Relaxed structures from a DFT study of these cases:
- Mo(C6H6)2 adsorbed on AlN(0001), with NH2 on three in four of the top Al atoms and NH3 on the rest
- the reaction Mo(C6H6)2 → Mo(C6H6)* + C6H6 on AlN(0001), with NH2 on three in four of the top Al atoms and NH3 on the rest
- the reaction N-H* + Mo(C6H6)2 → N-Mo(C6H6)(C6H6·H)* on AlN(0001), with NH2 on three in four of the top Al atoms and NH3 on the rest

They can include metastable forms and reference structures, such as a clean host or a free molecule. Learned potentials proposed many of the starting structures, and made any amorphous part.

A slab (Al48C6H42MoN60), relaxed in r2SCAN+rVV10 with the first 57 atoms held:
157
Lattice="10.7517 0 0 -5.3759 9.3113 0 0 0 32.5" pbc="T T F"
H 1.787 0.009 6
H -0.886 1.552 6
H 1.786 3.095 6
H 7.163 3.113 6
H 4.49 4.656 6
H 1.787 6.216 6
H 7.163 6.199 6
H -0.885 7.759 6
H 1.787 9.303 6
N 7.169 0.002 7.022
N 4.48 1.552 7.023
N 9.854 1.552 7.022
N 1.793 3.106 7.022
N 7.169 3.103 7.022
N -0.896 4.656 7.023
N 4.478 4.656 7.022
N -3.583 6.209 7.023
N 1.793 6.206 7.022
N -0.897 7.76 7.023
N 4.48 7.759 7.023
N -3.583 9.31 7.023
Al 3.621 0.063 7.587
Al 0.896 1.552 7.617
Al 6.199 1.552 7.587
Al 3.62 3.041 7.587
Al -1.755 3.167 7.587
Al 0.823 4.656 7.587
Al 6.272 4.656 7.617
Al -1.755 6.144 7.587
Al 3.62 6.271 7.587
Al 0.896 7.76 7.617
Al 6.199 7.759 7.587
Al 3.621 9.248 7.587
N 3.584 0 9.482
N 8.96 0 9.482
N 0.896 1.552 9.482
N 6.272 1.552 9.482
N -1.792 3.104 9.482
N 3.584 3.104 9.482
N 0.896 4.656 9.482
N 6.272 4.656 9.482
N -1.792 6.207 9.482
N 3.584 6.207 9.482
N -4.48 7.759 9.482
N 0.896 7.759 9.482
Al 1.792 0 10.07
Al 7.168 0 10.07
Al -0.896 1.552 10.07
Al 4.48 1.552 10.07
Al 1.792 3.104 10.07
Al 7.168 3.104 10.07
Al -0.896 4.656 10.07
Al 4.48 4.656 10.07
Al -3.584 6.207 10.07
Al 1.792 6.207 10.07
Al -0.896 7.759 10.07
Al 4.48 7.759 10.07
N 1.791 0.002 11.961
N -0.891 1.552 11.963
N 4.476 1.551 11.969
N 1.791 3.102 11.961
N 7.163 3.111 11.964
N -0.894 4.66 11.971
N 4.481 4.654 11.967
N 1.792 6.21 11.964
N 7.166 6.205 11.966
N -0.894 7.76 11.962
N 4.483 7.755 11.973
N 1.789 9.306 11.964
Al 8.96 -0.001 12.542
Al 6.271 1.552 12.542
Al 8.958 3.105 12.541
Al 0.903 1.552 12.567
Al 3.579 3.106 12.562
Al 0.904 4.655 12.556
Al 6.267 4.661 12.574
Al -1.794 6.215 12.559
Al 3.581 6.201 12.562
Al -4.47 7.762 12.56
Al 0.892 7.754 12.57
Al -1.795 9.306 12.559
N 0.899 1.555 14.449
N 6.273 1.552 14.435
N -1.795 3.108 14.436
N 3.588 9.308 14.439
N 3.577 3.099 14.461
N 0.901 4.657 14.454
N 6.265 4.661 14.468
N -1.794 6.213 14.458
N 3.581 6.205 14.466
N -4.47 7.766 14.461
N 0.891 7.754 14.456
N -1.796 9.308 14.454
Al 7.171 0.005 15.019
Al 4.487 1.543 14.973
Al 9.848 1.556 15.015
Al 7.169 3.096 15.031
Al -0.897 4.653 14.954
Al 4.484 7.766 14.966
Al 1.791 0.016 15.076
Al 1.781 3.103 15.075
Al 4.478 4.646 15.075
Al 1.784 6.213 15.068
Al 7.165 6.205 15.068
Al -0.894 7.769 15.083
N 7.21 0.021 16.889
N 1.852 0.126 16.941
N 4.485 1.617 16.928
N 9.8 1.559 16.884
N 7.196 3.076 16.903
N 1.646 3.161 16.922
N 4.445 4.511 16.932
N -0.895 4.785 16.92
N 1.63 6.206 16.941
N 7.065 6.287 16.944
N 4.529 7.603 16.941
N -0.922 7.907 16.922
H 0.012 5.257 17.142
H 5.484 7.207 17.139
H 10.236 0.692 17.173
H 3.653 1.101 17.249
H -0.228 2.227 17.169
H 4.404 2.617 17.172
H 7.791 3.826 17.229
H -1.638 5.434 17.182
H 3.863 6.864 17.169
H 2.45 8.592 17.197
H 0.916 8.998 17.196
H 6.279 3.348 17.251
H 3.545 4.283 17.336
H 1.307 0.863 17.365
H 5.308 1.277 17.434
H 1.477 4.032 17.399
H -2.951 6.825 17.39
H 1.396 7.072 17.404
H -1.636 8.476 17.355
H -0.991 3.947 17.499
H 6.908 5.463 17.508
H 2.31 5.737 17.522
H -3.686 8.609 17.498
H 2.103 2.54 17.572
H 4.962 5.078 17.587
H -0.53 7.291 17.615
H 4.336 8.372 17.591
Mo 8.055 1.549 18.359
C 7.375 0.3 20.019
H -0.191 1.59 19.96
C 9.475 1.568 20.025
C 7.327 2.752 20.03
H 6.763 3.682 19.975
H 1.473 8.661 19.95
C 8.805 0.306 20.056
H 5.535 1.49 20.111
C 6.619 1.512 20.065
C 8.756 2.802 20.063
H -1.472 3.752 20.111
H 3.989 8.688 20.117

A slab (Al48C12H48MoN60), relaxed in r2SCAN+rVV10 with the first 57 atoms held:
169
Lattice="10.7517 0 0 -5.3759 9.3113 0 0 0 32.5" pbc="T T F"
H 1.787 0.009 6
H -0.886 1.552 6
H 1.786 3.095 6
H 7.163 3.113 6
H 4.49 4.656 6
H 1.787 6.216 6
H 7.163 6.199 6
H -0.885 7.759 6
H 1.787 9.303 6
N 7.169 0.002 7.022
N 4.48 1.552 7.023
N 9.854 1.552 7.022
N 1.793 3.106 7.022
N 7.169 3.103 7.022
N -0.896 4.656 7.023
N 4.478 4.656 7.022
N -3.583 6.209 7.023
N 1.793 6.206 7.022
N -0.897 7.76 7.023
N 4.48 7.759 7.023
N -3.583 9.31 7.023
Al 3.621 0.063 7.587
Al 0.896 1.552 7.617
Al 6.199 1.552 7.587
Al 3.62 3.041 7.587
Al -1.755 3.167 7.587
Al 0.823 4.656 7.587
Al 6.272 4.656 7.617
Al -1.755 6.144 7.587
Al 3.62 6.271 7.587
Al 0.896 7.76 7.617
Al 6.199 7.759 7.587
Al 3.621 9.248 7.587
N 3.584 0 9.482
N 8.96 0 9.482
N 0.896 1.552 9.482
N 6.272 1.552 9.482
N -1.792 3.104 9.482
N 3.584 3.104 9.482
N 0.896 4.656 9.482
N 6.272 4.656 9.482
N -1.792 6.207 9.482
N 3.584 6.207 9.482
N -4.48 7.759 9.482
N 0.896 7.759 9.482
Al 1.792 0 10.07
Al 7.168 0 10.07
Al -0.896 1.552 10.07
Al 4.48 1.552 10.07
Al 1.792 3.104 10.07
Al 7.168 3.104 10.07
Al -0.896 4.656 10.07
Al 4.48 4.656 10.07
Al -3.584 6.207 10.07
Al 1.792 6.207 10.07
Al -0.896 7.759 10.07
Al 4.48 7.759 10.07
N 1.791 0.008 11.946
N -0.89 1.555 11.947
N 7.163 3.104 11.946
N 7.165 6.204 11.939
N 4.482 1.55 11.954
N 1.79 3.105 11.957
N -0.885 4.654 11.965
N 4.477 4.661 11.963
N 1.789 6.212 11.952
N -0.883 7.76 11.951
N 4.475 7.759 11.963
N 1.785 9.302 11.956
Al -1.795 6.215 12.543
Al -4.472 7.762 12.547
Al 8.953 0.012 12.556
Al 6.277 1.547 12.566
Al 0.897 1.555 12.582
Al 3.581 3.097 12.554
Al 8.954 3.098 12.552
Al 0.917 4.666 12.591
Al 6.277 4.656 12.561
Al 3.563 6.212 12.577
Al 0.902 7.748 12.611
Al -1.792 9.304 12.556
N 8.956 0.023 14.43
N 6.276 1.548 14.45
N 3.592 3.095 14.439
N 8.94 3.103 14.432
N 6.269 4.656 14.439
N -1.806 6.211 14.41
N -4.468 7.76 14.418
N -1.793 9.303 14.433
N 0.899 1.556 14.463
N 0.92 4.67 14.488
N 3.564 6.216 14.48
N 0.904 7.737 14.5
Al -0.903 4.655 14.921
Al 4.485 7.783 14.943
Al 4.485 1.536 14.986
Al 4.476 4.664 14.962
Al 1.793 0 15.063
Al -0.898 1.564 15.075
Al 1.794 3.098 15.096
Al 7.157 3.104 15.074
Al 7.165 6.204 15.054
Al -0.902 7.751 15.062
Al 1.796 9.301 15.091
Al 1.793 6.212 15.274
N -0.893 4.754 16.828
N 4.567 7.848 16.844
N 1.881 0.046 16.922
N 7.117 0.007 16.938
N 4.468 1.336 16.926
N -0.84 1.531 16.931
N 6.946 3.037 16.924
N 1.859 3.112 16.928
N 4.464 4.496 16.885
N 7.057 6.2 16.902
N -0.956 7.606 16.899
H 3.629 3.92 17.09
H 5.331 3.971 17.133
H -1.083 5.758 17.051
H 5.43 7.364 17.142
H 4.616 8.841 17.134
H 5.286 0.74 17.168
H 3.567 0.857 17.156
H 0.044 4.551 17.174
N 1.838 6.189 17.169
H 1.079 0.511 17.338
H -0.074 2.111 17.27
H 6.891 2.097 17.307
H -1.539 4.154 17.322
H 3.754 7.428 17.314
H -0.045 7.548 17.344
H -3.494 8.437 17.35
H 1.649 8.384 17.34
H 7.921 0.393 17.417
H 9.088 1.866 17.415
H 6.72 5.392 17.4
H -2.889 6.541 17.414
H 4.541 2.167 17.497
H 1.992 2.306 17.521
H 1.875 3.964 17.486
H 4.347 5.307 17.487
H -1.526 8.217 17.465
H 7.437 3.604 17.601
H -0.612 6.213 18.724
H 0.413 3.848 18.888
Mo 1.952 6.144 19.015
H 5.316 6.592 19.009
H 3.668 8.496 19.101
C 3.485 7.57 19.637
C -0.211 5.837 19.656
H 4.348 4.346 19.757
C 0.323 4.494 19.754
C 4.634 6.597 19.864
C 3.859 5.294 19.975
C 2.453 7.649 20.642
H -1.29 7.386 20.727
C -0.839 6.402 20.818
H 5.256 6.807 20.752
H 1.928 8.567 20.873
C 0.2 3.811 21
C 2.912 5.296 21.036
H 0.549 2.785 21.067
C 2.275 6.482 21.422
H 2.585 4.365 21.477
C -0.917 5.719 21.993
C -0.375 4.403 22.089
H 1.504 6.442 22.176
H -1.41 6.16 22.851
H -0.467 3.852 23.018

A slab (Al48C12H48MoN60), relaxed in r2SCAN+rVV10 with the first 57 atoms held:
169
Lattice="10.7517 0 0 -5.3759 9.3113 0 0 0 32.5" pbc="T T F"
H 1.787 0.009 6
H -0.886 1.552 6
H 1.786 3.095 6
H 7.163 3.113 6
H 4.49 4.656 6
H 1.787 6.216 6
H 7.163 6.199 6
H -0.885 7.759 6
H 1.787 9.303 6
N 7.169 0.002 7.022
N 4.48 1.552 7.023
N 9.854 1.552 7.022
N 1.793 3.106 7.022
N 7.169 3.103 7.022
N -0.896 4.656 7.023
N 4.478 4.656 7.022
N -3.583 6.209 7.023
N 1.793 6.206 7.022
N -0.897 7.76 7.023
N 4.48 7.759 7.023
N -3.583 9.31 7.023
Al 3.621 0.063 7.587
Al 0.896 1.552 7.617
Al 6.199 1.552 7.587
Al 3.62 3.041 7.587
Al -1.755 3.167 7.587
Al 0.823 4.656 7.587
Al 6.272 4.656 7.617
Al -1.755 6.144 7.587
Al 3.62 6.271 7.587
Al 0.896 7.76 7.617
Al 6.199 7.759 7.587
Al 3.621 9.248 7.587
N 3.584 0 9.482
N 8.96 0 9.482
N 0.896 1.552 9.482
N 6.272 1.552 9.482
N -1.792 3.104 9.482
N 3.584 3.104 9.482
N 0.896 4.656 9.482
N 6.272 4.656 9.482
N -1.792 6.207 9.482
N 3.584 6.207 9.482
N -4.48 7.759 9.482
N 0.896 7.759 9.482
Al 1.792 0 10.07
Al 7.168 0 10.07
Al -0.896 1.552 10.07
Al 4.48 1.552 10.07
Al 1.792 3.104 10.07
Al 7.168 3.104 10.07
Al -0.896 4.656 10.07
Al 4.48 4.656 10.07
Al -3.584 6.207 10.07
Al 1.792 6.207 10.07
Al -0.896 7.759 10.07
Al 4.48 7.759 10.07
N 7.165 6.205 11.948
N 1.789 0.006 11.954
N -0.891 1.552 11.956
N 4.479 1.55 11.962
N 1.791 3.1 11.954
N 7.165 3.103 11.963
N -0.894 4.656 11.961
N 4.481 4.654 11.953
N 1.793 6.212 11.954
N -0.891 7.758 11.951
N 4.48 7.764 11.961
N 1.789 9.307 11.955
Al 8.954 0.008 12.571
Al 6.27 1.54 12.562
Al 0.897 1.555 12.589
Al -1.787 3.098 12.555
Al 3.579 3.104 12.565
Al 0.905 4.657 12.56
Al 6.269 4.662 12.561
Al -1.796 6.213 12.554
Al 3.585 6.207 12.557
Al -4.474 7.762 12.557
Al 0.897 7.759 12.581
Al -1.795 9.303 12.559
N 8.958 3.104 14.449
N 0.903 4.663 14.443
N 6.27 4.656 14.443
N -1.801 6.208 14.436
N 3.599 6.207 14.445
N -4.47 7.753 14.438
N -1.794 9.297 14.44
N 8.952 0.009 14.457
N 6.265 1.544 14.459
N 0.898 1.559 14.472
N 3.582 3.103 14.455
N 0.896 7.756 14.46
Al 4.465 1.537 14.998
Al 7.167 3.098 14.973
Al -0.895 4.661 14.967
Al 4.481 4.653 15.05
Al 4.488 7.771 14.976
Al 1.792 0 15.07
Al -0.892 1.55 15.112
Al 1.785 3.113 15.094
Al 1.807 6.216 15.065
Al 7.17 6.199 15.067
Al -0.892 7.75 15.07
Al 1.786 9.305 15.116
N 1.851 0.066 16.93
N 4.35 1.448 16.929
N 9.878 1.491 16.945
N 1.691 3.144 16.935
N 6.997 3.088 16.896
N 4.546 4.508 16.917
N -0.777 4.746 16.906
N 7.136 6.182 16.925
N 1.948 6.299 16.894
N -0.88 7.601 16.927
N 4.581 7.829 16.917
N 1.766 9.295 16.971
H 3.455 0.936 17.14
H 6.057 3.519 17.084
H 0.11 4.285 17.159
H -0.773 5.769 17.155
H 5.448 7.371 17.226
H 1.983 8.287 17.195
H 4.599 8.825 17.202
H 1.008 0.518 17.28
H 3.693 4.095 17.282
H 3.754 7.397 17.336
H -0.075 8.081 17.335
H 5.132 0.942 17.396
H -0.273 2.134 17.444
H 7.036 2.161 17.397
H 4.297 2.355 17.382
H 7.654 3.681 17.383
H 2.597 5.707 17.386
H -2.785 6.44 17.439
H -1.662 8.035 17.404
H -3.52 8.464 17.372
H 9.038 1.313 17.496
H 1.818 2.306 17.486
H 1.883 3.935 17.531
H -1.483 4.279 17.457
H 4.731 5.316 17.495
H 6.655 5.472 17.452
H 1.161 6.454 17.508
Mo 7.056 0.321 18.891
H 5.978 3.006 19.555
H 8.446 2.771 19.882
H 1.052 6.581 19.907
C 6.377 2.1 20
H 3.408 5.888 20.033
H 4.442 1.102 20.139
C 2.628 5.137 20.113
C 1.294 5.531 20.051
C 7.785 1.963 20.177
C 0.287 4.58 20.182
H -0.753 4.889 20.166
C 5.506 1.021 20.324
C 2.955 3.798 20.302
C 1.945 2.847 20.416
C 0.612 3.238 20.358
H 3.992 3.495 20.386
H -0.172 2.499 20.472
H 2.195 1.804 20.571
C 8.319 0.753 20.699
H 9.388 0.616 20.793
C 0.669 9.136 20.864
H 0.015 8.302 21.084
C 2.067 9.007 21.054
H 2.475 8.064 21.395
